Relaxed structures: F-43m BP(110) on C2/c Lu2SiO5(20-1)

4 cells of BP(110) on 1 of Lu2SiO5(20-1), with [1-10] along [010]; the film is strained by +2.5% and −3.7% in the plane and +0.9% along its normal. The learned potential PET-MAD placed the film on the substrate, for up to three pairs of terminations. DFT then relaxed up to 6 Å on each side of the interface, with the rest of the substrate held and the rest of the film rigid, and the same atoms of each slab alone.

The interface (56 B, 24 Lu, 60 O, 56 P and 12 Si atoms), relaxed in r2SCAN+rVV10:
208
Lattice="6.5639 0 0 -3.282 8.7169 0 0 0 56" pbc="T T F"
O 2.997 0.601 6.577
O 0.324 5.476 7.136
O 3.691 3.024 7.493
Lu -1.727 4.913 7.535
O -1.771 7.113 7.56
Si 2.693 1.709 7.674
Lu 0.307 7.59 7.752
O 2.414 8.329 8.027
O 1.18 2.218 8.096
Lu 5.479 1.732 8.585
O 3.083 5.723 8.583
Si 3.546 7.3 8.573
Lu 1.329 4.478 8.699
O 3.309 0.991 9.061
O -0.799 3.899 9.102
O 0.718 6.454 9.709
O -2.454 7.797 10.011
O 5.949 1.605 10.595
Lu 1.679 1.026 10.787
O 1.408 3.58 10.93
Lu -0.788 3.77 11.259
Si 0.562 6.829 11.261
O 3.778 4.668 11.384
O -0.062 8.3 11.516
O 3.245 2.142 11.921
Si 2.674 3.656 11.99
O -0.432 5.783 12.003
Lu -2.464 6.755 11.985
O 1.917 6.9 12.183
Lu 4.964 0.752 12.331
O 0.643 0.198 12.547
O -0.983 2.742 13.153
O 2.299 4.096 13.496
O 3.926 6.641 14.102
Lu 1.682 6.087 14.318
O 1.917 8.655 14.466
Lu 0.818 0.083 14.664
Si -0.608 3.183 14.659
O 2.813 1.014 14.803
O -0.038 4.699 14.787
O 0.469 2.159 15.313
O 0.038 7.191 15.328
Lu 2.464 3.09 15.451
Si 0.608 8.707 15.456
O 4.647 3.234 15.649
Lu -1.682 5.803 15.798
O 2.638 5.249 16.014
O -2.299 7.794 16.619
O 4.265 0.431 16.963
O 2.638 2.975 17.568
Lu 4.882 2.421 17.784
O 4.647 4.99 17.932
Lu 2.464 5.135 18.131
Si -2.674 8.234 18.126
O 0.038 1.033 18.254
O 0.469 6.066 18.269
O -0.038 3.526 18.795
O 2.813 7.21 18.779
Si -0.608 5.042 18.923
Lu 0.818 8.141 18.918
O -1.365 8.286 19.116
Lu 1.682 2.138 19.264
O 3.926 1.584 19.48
O 2.299 4.128 20.086
O -0.983 5.482 20.429
O 0.643 8.027 21.035
Lu -1.6 7.473 21.251
O 1.917 1.325 21.399
Lu 4.133 1.472 21.556
Si 2.687 4.561 21.612
O -0.429 2.439 21.686
O 3.219 6.094 21.699
O 3.234 8.648 22.107
O 3.814 3.556 22.208
Lu -0.76 4.44 22.339
Si 0.605 1.395 22.375
O 1.426 4.569 22.687
Lu 1.64 7.237 22.756
O -0.63 6.563 22.936
O 3.96 0.434 23.403
O 0.884 1.789 23.925
O 3.444 7.464 24.501
O -0.639 4.271 24.558
Si 3.649 0.869 24.921
Lu 1.468 3.796 24.895
Lu -1.018 6.435 24.928
O 1.199 6.258 25.075
O 3.015 2.35 25.279
O 3.455 5.021 25.388
O 5.124 1.154 25.514
O -0.66 8.465 25.489
Si 2.725 6.467 25.572
Lu 0.584 0.606 25.81
Lu 4.826 3.307 26.06
O 0.312 2.769 26.733
O 3.29 7.271 26.913
B 0.228 2.23 28.144
P -1.506 5.417 28.136
P 5.101 1.032 28.25
P 1.79 5.352 28.183
B 3.38 6.546 28.229
P 1.825 1.033 28.275
B 3.472 1.954 28.59
B 0.162 6.294 28.557
P 0.169 3.281 29.815
P 3.448 3.33 29.882
B -1.451 4.378 29.878
B 1.783 4.366 29.9
P 0.146 7.631 29.912
P 3.423 7.628 29.86
B -1.499 8.693 29.915
B 1.783 8.702 29.928
P 1.793 1.101 31.499
P 5.077 1.101 31.51
B 0.152 2.185 31.459
B 3.44 2.182 31.512
P -1.481 5.469 31.496
P 1.798 5.463 31.506
B 0.159 6.538 31.54
B 3.434 6.545 31.494
B 1.795 0.017 33.121
B 5.081 0.014 33.127
P 0.156 3.282 33.093
P 3.437 3.289 33.116
B -1.486 4.367 33.111
B 1.797 4.367 33.117
P 3.439 7.646 33.109
P 0.156 7.654 33.127
P 1.796 1.109 34.728
P 5.078 1.109 34.728
B 0.155 2.192 34.728
B 3.437 2.192 34.728
P -1.486 5.467 34.728
P 1.796 5.467 34.728
B 0.155 6.55 34.728
B 3.437 6.55 34.728
B 1.796 0.012 36.342
B 5.078 0.012 36.342
P 0.155 3.288 36.342
P 3.437 3.288 36.342
B -1.486 4.371 36.342
B 1.796 4.371 36.342
P 0.155 7.646 36.342
P 3.437 7.646 36.342
P 1.796 1.109 37.957
P 5.078 1.109 37.957
B 0.155 2.192 37.957
B 3.437 2.192 37.957
P -1.486 5.467 37.957
P 1.796 5.467 37.957
B 0.155 6.55 37.957
B 3.437 6.55 37.957
B 1.796 0.012 39.572
B 5.078 0.012 39.572
P 0.155 3.288 39.571
P 3.437 3.288 39.571
B -1.486 4.371 39.572
B 1.796 4.371 39.572
P 0.155 7.646 39.571
P 3.437 7.646 39.571
P 1.796 1.109 41.186
P 5.078 1.109 41.186
B 0.155 2.192 41.186
B 3.437 2.192 41.186
P -1.486 5.467 41.186
P 1.796 5.467 41.186
B 0.155 6.55 41.186
B 3.437 6.55 41.186
B 1.796 0.012 42.801
B 5.078 0.012 42.801
P 0.155 3.288 42.8
P 3.437 3.288 42.8
B -1.486 4.371 42.801
B 1.796 4.371 42.801
P 0.155 7.646 42.8
P 3.437 7.646 42.8
P 1.796 1.109 44.415
P 5.078 1.109 44.415
B 0.155 2.192 44.415
B 3.437 2.192 44.415
P -1.486 5.467 44.415
P 1.796 5.467 44.415
B 0.155 6.55 44.415
B 3.437 6.55 44.415
B 1.799 0.008 46.017
B 5.081 0.008 46.017
P 0.158 3.283 46.034
P 3.44 3.283 46.034
B -1.483 4.367 46.017
B 1.799 4.367 46.017
P 0.158 7.642 46.034
P 3.44 7.642 46.034
P 1.802 1.122 47.641
P 5.084 1.122 47.641
P -1.48 5.481 47.641
P 1.802 5.481 47.641
B 0.161 2.192 47.67
B 3.443 2.192 47.67
B 0.161 6.55 47.67
B 3.443 6.55 47.67
B -1.484 4.126 48.955
B 1.798 4.126 48.955
B -1.484 8.484 48.955
B 1.798 8.484 48.955
P 0.157 3.214 49.422
P 3.439 3.214 49.422
P 0.157 7.572 49.422
P 3.439 7.572 49.422

The strained slab of F-43m BP(110) alone (56 B and 56 P atoms), relaxed in r2SCAN+rVV10:
112
Lattice="6.5639 0 0 -3.282 8.7169 0 0 0 34.56" pbc="T T F"
P 1.804 0.986 6.606
P 5.086 0.986 6.606
P -1.479 5.345 6.606
P 1.804 5.345 6.607
B 0.162 1.905 7.09
B 3.445 1.905 7.09
B 0.162 6.263 7.09
B 3.445 6.264 7.09
P 0.162 3.271 8.4
P 3.445 3.271 8.4
B -1.478 4.342 8.38
B 1.803 4.342 8.381
P 0.162 7.629 8.4
P 3.445 7.63 8.401
B -1.478 8.701 8.381
B 1.803 8.7 8.381
P 1.804 1.08 10.005
P 5.085 1.079 10.005
B 0.162 2.162 10.03
B 3.445 2.162 10.031
P -1.479 5.438 10.004
P 1.803 5.438 10.005
B 0.163 6.521 10.031
B 3.444 6.52 10.03
P 0.162 3.264 11.633
P 3.445 3.264 11.633
B -1.478 4.347 11.628
B 1.803 4.346 11.628
P 0.162 7.623 11.633
P 3.444 7.622 11.633
B -1.479 8.705 11.628
B 1.804 8.705 11.628
P 1.804 1.082 13.242
P 5.086 1.082 13.242
B 0.162 2.165 13.242
B 3.444 2.165 13.242
P -1.478 5.441 13.242
P 1.804 5.441 13.242
B 0.162 6.524 13.242
B 3.444 6.524 13.242
P 0.163 3.262 14.856
P 3.445 3.262 14.856
B -1.479 4.344 14.857
B 1.803 4.344 14.857
P 0.163 7.62 14.856
P 3.445 7.62 14.856
B -1.479 8.703 14.857
B 1.803 8.703 14.857
P 1.804 1.082 16.471
P 5.086 1.082 16.471
B 0.162 2.165 16.471
B 3.444 2.165 16.471
P -1.478 5.441 16.471
P 1.804 5.441 16.471
B 0.162 6.524 16.471
B 3.444 6.524 16.471
P 0.163 3.262 18.086
P 3.445 3.262 18.086
B -1.479 4.344 18.086
B 1.803 4.344 18.086
P 0.163 7.62 18.086
P 3.445 7.62 18.086
B -1.479 8.703 18.086
B 1.803 8.703 18.086
P 1.804 1.082 19.7
P 5.086 1.082 19.7
B 0.162 2.165 19.7
B 3.444 2.165 19.7
P -1.478 5.441 19.7
P 1.804 5.441 19.7
B 0.162 6.524 19.7
B 3.444 6.524 19.7
P 0.163 3.262 21.315
P 3.445 3.262 21.315
B -1.479 4.344 21.315
B 1.803 4.344 21.315
P 0.163 7.62 21.315
P 3.445 7.62 21.315
B -1.479 8.703 21.315
B 1.803 8.703 21.315
P 1.804 1.082 22.929
P 5.086 1.082 22.929
B 0.162 2.165 22.93
B 3.444 2.165 22.93
P -1.478 5.441 22.929
P 1.804 5.441 22.929
B 0.162 6.524 22.93
B 3.444 6.524 22.93
P 0.165 3.257 24.548
P 3.447 3.257 24.548
B -1.475 4.34 24.531
B 1.807 4.34 24.531
P 0.165 7.615 24.548
P 3.447 7.615 24.548
B -1.475 8.699 24.531
B 1.807 8.699 24.531
P 1.809 1.096 26.155
P 5.091 1.096 26.155
B 0.168 2.165 26.184
B 3.45 2.165 26.184
P -1.473 5.454 26.155
P 1.809 5.454 26.155
B 0.168 6.524 26.184
B 3.45 6.524 26.184
B -1.476 4.099 27.47
B 1.806 4.099 27.47
B -1.476 8.458 27.47
B 1.806 8.458 27.47
P 0.165 3.187 27.937
P 3.446 3.187 27.937
P 0.164 7.546 27.937
P 3.446 7.546 27.937
